Relaxed structures from a DFT study of these cases:
- interstitial N in IrAl (Pm-3m)
- a neutral Al vacancy in IrAl (Pm-3m)
- N trapped at a vacancy of Al in IrAl (Pm-3m)
- a neutral Ir vacancy in IrAl (Pm-3m)
- N trapped at a vacancy of Ir in IrAl (Pm-3m)
- N migration by the interstitial mechanism in IrAl (Pm-3m)

They can include metastable forms, forms that only their symmetry keeps from distorting, and reference structures, such as a clean host or a free molecule. Many lattices were held, and may come from another functional. Learned potentials proposed many of the starting structures, and made any amorphous part.

A supercell (54 Al, 54 Ir and 1 N atoms), relaxed in r2SCAN:
109
Lattice="8.9813 0 8.9813 0 8.9813 8.9813 -8.9813 0 8.9813" pbc="T T T"
Ir -2.986 0.009 2.999
Al -1.495 1.496 4.492
Al 1.519 1.496 4.467
Ir -2.997 0.001 5.996
Ir 0 0.009 5.982
Ir 2.995 0.012 5.98
Ir -2.997 2.991 5.996
Ir 0 2.983 5.982
Ir 2.995 2.98 5.98
Ir -0.001 5.972 5.982
Al -4.555 1.496 7.538
Al -1.515 1.496 7.499
Al 1.496 1.496 7.484
Al 4.489 1.496 7.484
Al -1.5 4.48 7.486
Al 1.499 4.457 7.484
Ir -0.006 0.013 8.983
Ir 2.988 0.038 8.983
Ir 5.978 0.015 8.983
N -6.466 1.496 8.985
Ir -3.005 3.005 8.983
Ir -0.006 2.979 8.983
Ir 2.988 2.955 8.983
Ir 5.978 2.978 8.983
Ir 3.005 5.842 8.982
Ir -0.004 5.941 8.983
Ir -0.011 8.897 8.982
Al -4.555 1.496 10.427
Al -7.521 1.496 10.504
Al -1.515 1.496 10.466
Al 1.496 1.496 10.481
Al 4.489 1.496 10.482
Al 7.509 1.496 10.451
Al -1.5 4.48 10.479
Al 1.499 4.457 10.481
Al 4.495 4.454 10.483
Al -4.45 4.576 10.508
Al 1.49 7.409 10.494
Al -1.493 7.484 10.482
Ir -2.997 0.001 11.969
Ir 0 0.009 11.983
Ir 2.995 0.012 11.986
Ir -5.976 3.026 11.951
Ir -2.997 2.991 11.969
Ir 0 2.983 11.983
Ir 2.995 2.98 11.986
Ir 5.996 2.983 11.98
Ir -2.981 6.003 11.985
Ir -0.001 5.972 11.983
Ir 2.999 5.953 11.99
Ir 6 5.971 11.985
Ir 0.008 8.974 11.97
Al -4.502 1.496 13.449
Al -1.495 1.496 13.473
Al 1.52 1.496 13.498
Al 4.48 1.496 13.498
Al -7.481 4.485 13.466
Al -4.485 4.482 13.467
Al -1.495 4.478 13.469
Al 1.5 4.485 13.481
Al 4.497 4.482 13.479
Al 7.486 4.478 13.478
Al -4.485 7.492 13.479
Al -1.495 7.496 13.478
Al 1.5 7.489 13.466
Al 4.497 7.492 13.467
Ir -2.986 0.009 14.966
Ir -2.986 2.983 14.966
Ir 0.008 2.999 14.976
Ir 3.006 3.026 14.995
Ir -5.982 5.953 14.956
Ir -2.981 5.97 14.961
Ir -0.001 6.002 14.964
Ir 2.999 6.02 14.956
Ir 6 6.003 14.961
Ir -5.976 8.948 14.995
Al 1.461 1.496 16.444
Al 4.532 4.576 16.438
Al -4.449 7.398 16.438
Al -1.472 1.496 16.496
Al -4.487 4.454 16.464
Al -1.493 4.49 16.465
Al 1.489 4.566 16.452
Al -7.492 7.408 16.452
Al -1.5 7.494 16.467
Al 1.498 7.517 16.465
Al 4.495 7.52 16.464
Al 7.488 7.483 16.465
Ir -0.011 3.077 17.964
Ir 3.07 3.383 17.962
Ir -2.973 5.954 17.964
Ir -0.005 6.033 17.964
Ir 6.008 6.02 17.964
Ir 3.005 6.132 17.964
Ir -5.911 8.591 17.962
Ir -3.005 8.969 17.964
Al -1.493 4.49 19.463
Al 1.49 4.565 19.475
Al -4.45 7.398 19.489
Al -1.5 7.494 19.46
Al 1.499 7.517 19.462
Al 4.495 7.52 19.464
Ir -5.976 8.948 20.933
Ir 0.008 2.999 20.952
Ir -0.001 6.002 20.964
Ir 2.999 6.02 20.972
Al -1.495 7.496 22.45
Al 1.5 7.489 22.462
Ir 0.008 8.975 23.957

A supercell (54 Al, 54 Ir and 1 N atoms), relaxed in r2SCAN:
109
Lattice="8.9813 0 8.9813 0 8.9813 8.9813 -8.9813 0 8.9813" pbc="T T T"
Ir -2.979 0.004 2.982
Ir 2.983 0 2.983
Al -1.474 1.497 4.46
Al 1.474 1.497 4.461
Ir -6 0.003 6.003
Ir -2.998 0.013 5.983
Ir 0.002 0.016 5.983
Ir 3 0.012 5.982
Ir -2.998 2.981 5.983
Ir 0.002 2.978 5.983
Ir 3.001 2.981 5.982
Ir 0.001 5.947 5.973
Al -4.519 1.497 7.509
Al -1.495 1.497 7.485
Al 1.501 1.497 7.485
Al 4.523 1.497 7.506
Al -1.498 4.448 7.482
Al 1.502 4.449 7.483
Ir -2.995 0.015 8.983
Ir 0.004 0.046 8.984
Ir 3.006 0.015 8.983
Ir 0.004 2.947 8.984
Ir -2.996 2.978 8.983
Ir 3.006 2.979 8.983
Ir 0.001 5.812 8.982
Ir -3.009 5.948 8.982
Ir 3.009 5.946 8.982
Ir -0.032 8.517 8.963
Al -7.515 1.496 10.441
Al 7.586 1.497 10.402
Al -4.519 1.497 10.455
Al -1.495 1.497 10.482
Al 1.501 1.497 10.482
Al 4.525 1.497 10.458
Al -1.498 4.449 10.483
Al 1.502 4.45 10.483
Al -4.497 4.484 10.482
Al 4.502 4.48 10.48
Al -1.53 7.389 10.51
Al 1.52 7.395 10.502
Ir -2.999 0.012 11.981
Ir 0.002 0.015 11.987
Ir 3.001 0.013 11.983
Ir -5.998 2.993 11.964
Ir -2.999 2.981 11.982
Ir 0.002 2.978 11.987
Ir 3.001 2.981 11.983
Ir 6.003 2.989 11.963
Ir 0.001 5.946 11.991
Ir -5.979 6.005 11.985
Ir -3.003 5.968 11.986
Ir 3.003 5.969 11.985
Ir 5.979 6.006 11.986
Ir -0.002 8.936 11.951
Al -4.49 1.497 13.473
Al -1.476 1.497 13.504
Al 1.476 1.497 13.507
Al 4.492 1.497 13.474
Al -7.481 4.483 13.465
Al -4.489 4.471 13.475
Al -1.497 4.481 13.482
Al 1.499 4.481 13.483
Al 4.491 4.468 13.471
Al 7.483 4.482 13.466
Al -4.491 7.506 13.471
Al -1.498 7.493 13.466
Al 1.5 7.492 13.465
Al 4.492 7.503 13.474
Ir -2.982 0.004 14.981
Ir -2.982 2.99 14.981
Ir -0.002 3.025 15.002
Ir 2.981 2.99 14.984
Ir -5.978 5.969 14.961
Ir -3.004 6.008 14.958
Ir 0.001 6.028 14.954
Ir 3.003 6.006 14.96
Ir 5.977 5.966 14.958
Al -1.535 4.59 16.428
Al 1.524 4.583 16.437
Al -7.457 7.392 16.438
Al 7.446 7.384 16.428
Al -4.48 4.48 16.466
Al 4.484 4.483 16.464
Al -4.497 7.492 16.464
Al -1.498 7.527 16.464
Al 1.502 7.525 16.464
Al 4.501 7.494 16.466
Al -1.406 1.497 16.552
Al 1.436 1.497 16.553
Ir -0.032 3.458 17.944
N 0.13 1.497 18.042
Ir -2.961 3.021 17.962
Ir 2.974 3.043 17.962
Ir -3.009 6.027 17.963
Ir 3.009 6.029 17.964
Ir 0.001 6.162 17.964
Ir -6.007 8.932 17.962
Ir 6.02 8.954 17.962
Al -1.529 4.586 19.491
Al 1.52 4.58 19.484
Al -4.497 7.491 19.463
Al -1.498 7.526 19.465
Al 1.502 7.525 19.465
Al 4.502 7.495 19.462
Ir -0.002 3.039 20.932
Ir 0.001 6.029 20.972
Al -1.497 7.494 22.463
Al 1.499 7.494 22.465
Ir -0.002 8.95 23.983

A supercell (53 Al, 54 Ir and 1 N atoms), relaxed in r2SCAN:
108
Lattice="8.9813 0 8.9813 0 8.9813 8.9813 -8.9813 0 8.9813" pbc="T T T"
Ir 0.002 0.002 2.985
Al -1.396 1.519 4.492
Ir 0.002 0.002 5.997
Ir 3.006 0.019 6.035
Ir 0.02 3.006 6.035
Ir 2.959 2.959 6.408
Al -4.487 1.497 7.446
Al -1.479 1.495 7.468
Al 1.454 1.454 7.531
Al -1.473 4.479 7.462
Al 4.504 1.467 7.569
Al 1.467 4.504 7.569
Ir -2.979 2.993 8.94
Ir -0.012 2.989 9.029
Ir 6.003 2.993 9.024
Ir -0.008 5.996 8.999
Ir 2.993 6.002 9.024
Ir 2.99 2.99 9.144
Al -7.528 1.453 10.433
Al -4.477 1.467 10.396
Al -4.484 4.497 10.4
Al -1.502 1.494 10.488
Al 1.497 1.497 10.518
Al 4.494 1.497 10.518
Al 7.502 1.495 10.496
Al -1.501 4.491 10.485
Al 1.497 4.494 10.518
Al 4.494 4.493 10.518
Al -1.477 7.504 10.506
Al 1.496 7.502 10.496
Ir -6.022 2.959 11.556
Ir -5.975 0.019 11.929
Ir -3.008 2.983 11.921
Ir -2.999 0.017 11.982
Ir 2.994 0 11.995
Ir 0.001 2.993 11.995
Ir 2.999 2.999 12.02
Ir 5.997 2.991 11.995
Ir -2.996 5.985 11.969
Ir -0.001 5.986 11.991
Ir 2.991 5.997 11.995
Ir 5.993 5.993 11.989
Ir -2.995 8.98 11.991
Al -1.533 1.52 13.473
Al 1.5 1.5 13.473
Al 4.497 1.499 13.473
Al -4.665 1.603 13.473
N -5.761 3.22 13.473
Al -7.378 4.315 13.473
Al -4.454 4.527 13.473
Al -1.521 4.464 13.473
Al 1.5 4.497 13.473
Al 4.496 4.495 13.473
Al 7.536 4.461 13.473
Al -4.517 7.459 13.473
Al -1.482 7.5 13.473
Al 4.462 7.535 13.473
Al 1.52 7.585 13.473
Ir 2.999 2.999 14.925
Ir -2.999 0.017 14.964
Ir 2.994 0 14.951
Ir -3.008 2.983 15.025
Ir 0.001 2.993 14.951
Ir 5.997 2.991 14.951
Ir -8.964 5.982 14.964
Ir -5.998 5.973 15.025
Ir -2.996 5.985 14.977
Ir -0.001 5.986 14.954
Ir 2.991 5.997 14.951
Ir 5.993 5.993 14.956
Ir -2.995 8.98 14.955
Al 1.497 1.497 16.427
Al 1.497 4.494 16.427
Al 4.494 4.493 16.428
Al -1.477 7.504 16.44
Al 1.496 7.502 16.449
Al 4.479 7.508 16.444
Al 7.484 7.483 16.441
Al -1.502 1.494 16.458
Al -4.484 4.497 16.546
Al -1.501 4.491 16.461
Al -7.487 7.479 16.458
Al -4.49 7.48 16.461
Ir 2.99 2.99 17.802
Ir -0.012 2.989 17.916
Ir -0.008 5.996 17.947
Ir 2.993 6.002 17.922
Ir 5.996 5.996 17.946
Ir -5.992 8.969 17.917
Ir -2.985 8.973 17.947
Ir -2.985 5.996 17.981
Ir -0.006 8.975 17.993
Ir 2.989 8.969 18.01
Ir 5.997 8.973 17.98
Al 1.467 4.504 19.377
Al -1.473 4.479 19.483
Al -4.502 7.508 19.483
Al -1.498 7.483 19.486
Al 1.494 7.479 19.469
Al 4.491 7.48 19.466
Ir 0.02 3.006 20.911
Ir 2.983 5.973 20.902
Ir 0.017 5.982 20.963
Ir -0.001 8.98 20.972
Al 1.52 7.448 22.454
Al -1.496 7.486 22.454
Ir -0.001 8.98 23.936
Ir -0.007 8.974 26.916

A supercell (53 Al, 54 Ir and 1 N atoms), relaxed in r2SCAN:
108
Lattice="8.9813 0 8.9813 0 8.9813 8.9813 -8.9813 0 8.9813" pbc="T T T"
Ir 1.721 1.239 4.236
Al -1.479 1.499 4.493
Ir -0.001 2.984 5.981
Al -4.499 1.482 7.504
Al -1.502 1.491 7.484
Al 1.49 1.508 7.47
Al 4.498 1.495 7.48
Al -1.492 4.47 7.464
Al 1.508 4.484 7.478
Ir -6.035 0.001 8.939
Ir 0.01 -0.001 8.986
Ir 8.968 0 8.971
Ir -5.991 2.986 8.986
Ir -3.002 2.978 8.988
Ir 0.009 2.991 8.986
Ir 2.998 2.998 8.992
Ir 5.981 2.996 8.984
Ir -2.996 5.979 8.975
Ir 0 5.983 8.978
Ir 2.991 5.993 8.988
Al -1.465 1.511 10.467
Al 1.52 1.49 10.483
Al 4.487 1.493 10.487
Al 7.475 1.505 10.473
Al -4.477 4.484 10.478
Al -1.501 4.481 10.483
Al 1.498 4.49 10.48
Al 4.484 4.511 10.498
Al -1.513 7.464 10.46
Al 1.527 7.538 10.534
Al -7.416 1.407 10.617
Al -4.608 1.38 10.604
Ir -0.142 8.947 11.938
N -4.771 0.01 11.989
Ir -2.697 0.002 11.979
Ir 0.094 0.005 11.981
Ir 3.015 0.003 11.979
Ir -2.986 2.972 11.976
Ir 0.014 3 11.978
Ir 2.998 2.969 11.98
Ir 5.976 2.994 11.976
Ir -5.992 3.141 11.96
Ir 2.947 5.944 11.977
Ir -2.995 5.986 11.975
Ir -0.012 5.979 11.976
Al -4.692 1.365 13.341
Al 1.563 7.62 13.384
Al 4.376 7.605 13.357
Al -1.469 1.513 13.489
Al 1.518 1.493 13.469
Al 4.491 1.49 13.466
Al -7.492 4.474 13.484
Al -4.482 4.485 13.47
Al -1.503 4.486 13.472
Al 1.499 4.496 13.476
Al 4.483 4.509 13.458
Al 7.48 4.49 13.467
Al -4.493 7.491 13.469
Al -1.506 7.477 13.48
Ir 2.999 0.003 14.945
Ir -2.985 0.001 14.951
Ir 0.014 0.003 14.976
Ir -5.981 3.002 14.978
Ir -2.998 2.98 14.958
Ir 0.01 2.993 14.968
Ir 2.996 2.995 14.971
Ir 5.973 2.988 14.965
Ir -8.971 5.991 14.967
Ir -5.982 5.997 14.974
Ir -3.001 5.989 14.972
Ir 0.005 5.987 14.962
Ir 2.99 5.993 14.964
Ir 5.979 5.994 14.956
Ir -3.006 8.98 14.971
Ir -0.024 8.973 14.988
Ir 2.992 8.965 15.119
Al -1.502 1.496 16.462
Al 1.499 1.5 16.472
Al -4.495 4.49 16.466
Al -1.505 4.489 16.465
Al 1.506 4.489 16.465
Al 4.485 4.485 16.461
Al -7.484 7.485 16.466
Al -4.498 7.502 16.487
Al -1.504 7.487 16.47
Al 1.491 7.476 16.472
Al 4.504 7.481 16.461
Al 7.481 7.487 16.457
Ir 0.005 2.986 17.961
Ir -3.008 6 17.975
Ir 0.004 5.987 17.963
Ir 2.999 5.984 17.961
Ir -2.997 8.98 17.985
Ir 3.007 8.975 18.005
Ir 5.986 8.98 17.963
Al -1.47 7.472 19.45
Al -1.505 4.495 19.464
Al 1.491 4.497 19.452
Al 1.516 7.492 19.469
Al 4.49 7.488 19.465
Al -4.644 7.627 19.605
Ir -0.023 3.011 20.946
Ir -2.998 6.009 20.957
Ir 0.01 5.991 20.957
Ir 3.007 6.028 20.952
Ir 5.958 8.974 20.951
Al 1.519 7.489 22.448
Al -1.465 7.471 22.468

A supercell (54 Al, 53 Ir and 1 N atoms), relaxed in r2SCAN:
108
Lattice="8.9813 0 8.9813 0 8.9813 8.9813 -8.9813 0 8.9813" pbc="T T T"
N 0 0 1.205
Ir -2.975 0 2.992
Ir 2.976 0 2.992
Ir 0 2.976 2.992
Ir 0 0 3.287
Al -1.51 1.511 4.519
Al 1.511 1.511 4.519
Ir -3 0 6
Ir 3.001 0 6
Ir -2.995 2.995 5.994
Ir 0 3.001 6
Ir 2.995 2.995 5.994
Ir 0 0 6.08
Al -4.489 1.5 7.487
Al -1.491 1.492 7.504
Al 1.492 1.492 7.505
Al 4.49 1.5 7.487
Al -1.5 4.49 7.487
Al 1.5 4.49 7.487
Ir -5.925 0 8.943
Ir 5.925 0 8.942
Ir 0 5.925 8.942
Ir -2.964 0 8.992
Ir 0 0 9.008
Ir 2.964 0 8.992
Ir -5.992 2.99 8.98
Ir -2.995 2.996 8.988
Ir 0 2.964 8.992
Ir 2.996 2.996 8.988
Ir 5.992 2.99 8.98
Ir -2.989 5.992 8.98
Ir 2.99 5.992 8.98
Al -7.617 1.365 10.338
Al 7.616 1.366 10.339
Al -1.365 7.616 10.338
Al 1.366 7.616 10.339
Al -4.506 1.483 10.477
Al -1.491 1.492 10.482
Al 1.492 1.492 10.482
Al 4.506 1.483 10.477
Al -4.491 4.491 10.476
Al -1.483 4.507 10.477
Al 1.483 4.507 10.477
Al 4.491 4.491 10.477
Ir -2.992 0 11.977
Ir 0 0 11.971
Ir 2.992 0 11.977
Ir -5.999 2.982 11.962
Ir -2.993 2.994 11.97
Ir 0 2.992 11.977
Ir 2.993 2.994 11.97
Ir 6 2.982 11.962
Ir -2.982 6 11.962
Ir 0 6.006 11.974
Ir 2.982 6 11.962
Al -4.495 1.494 13.465
Al -1.495 1.495 13.477
Al 1.495 1.495 13.477
Al 4.495 1.494 13.465
Al -7.488 4.487 13.465
Al -4.49 4.491 13.461
Al -1.493 4.495 13.465
Al 1.493 4.495 13.465
Al 4.491 4.491 13.461
Al 7.488 4.487 13.465
Al -4.486 7.489 13.465
Al -1.51 7.471 13.5
Al 1.511 7.471 13.5
Al 4.487 7.489 13.465
Ir 0 0 14.945
Ir -2.997 0 14.962
Ir 2.998 0 14.962
Ir -2.989 2.989 14.97
Ir 0 2.998 14.961
Ir 2.989 2.989 14.971
Ir -5.992 5.993 14.97
Ir -2.995 5.987 14.975
Ir 0 5.981 14.981
Ir 2.995 5.987 14.975
Ir 5.993 5.993 14.971
Al -1.422 1.423 16.525
Al 1.423 1.423 16.525
Al -4.49 4.491 16.475
Al -1.5 4.492 16.468
Al 1.5 4.492 16.468
Al 4.491 4.491 16.476
Al -4.489 7.482 16.468
Al -1.491 7.49 16.486
Al 1.492 7.49 16.486
Al 4.49 7.482 16.468
Al -7.559 7.559 16.525
Al 7.559 7.559 16.525
Ir 0 3.057 17.924
Ir -2.995 5.986 17.969
Ir 0 6.018 17.973
Ir 2.996 5.986 17.969
Al -1.483 4.476 19.459
Al 1.483 4.476 19.459
Al -4.506 7.499 19.459
Al -1.491 7.49 19.463
Al 1.492 7.49 19.463
Al 4.506 7.499 19.459
Ir -2.993 5.989 20.951
Ir 0 5.99 20.958
Ir 2.993 5.989 20.951
Al -1.495 7.487 22.458
Al 1.495 7.487 22.458
Ir 0 5.984 23.943
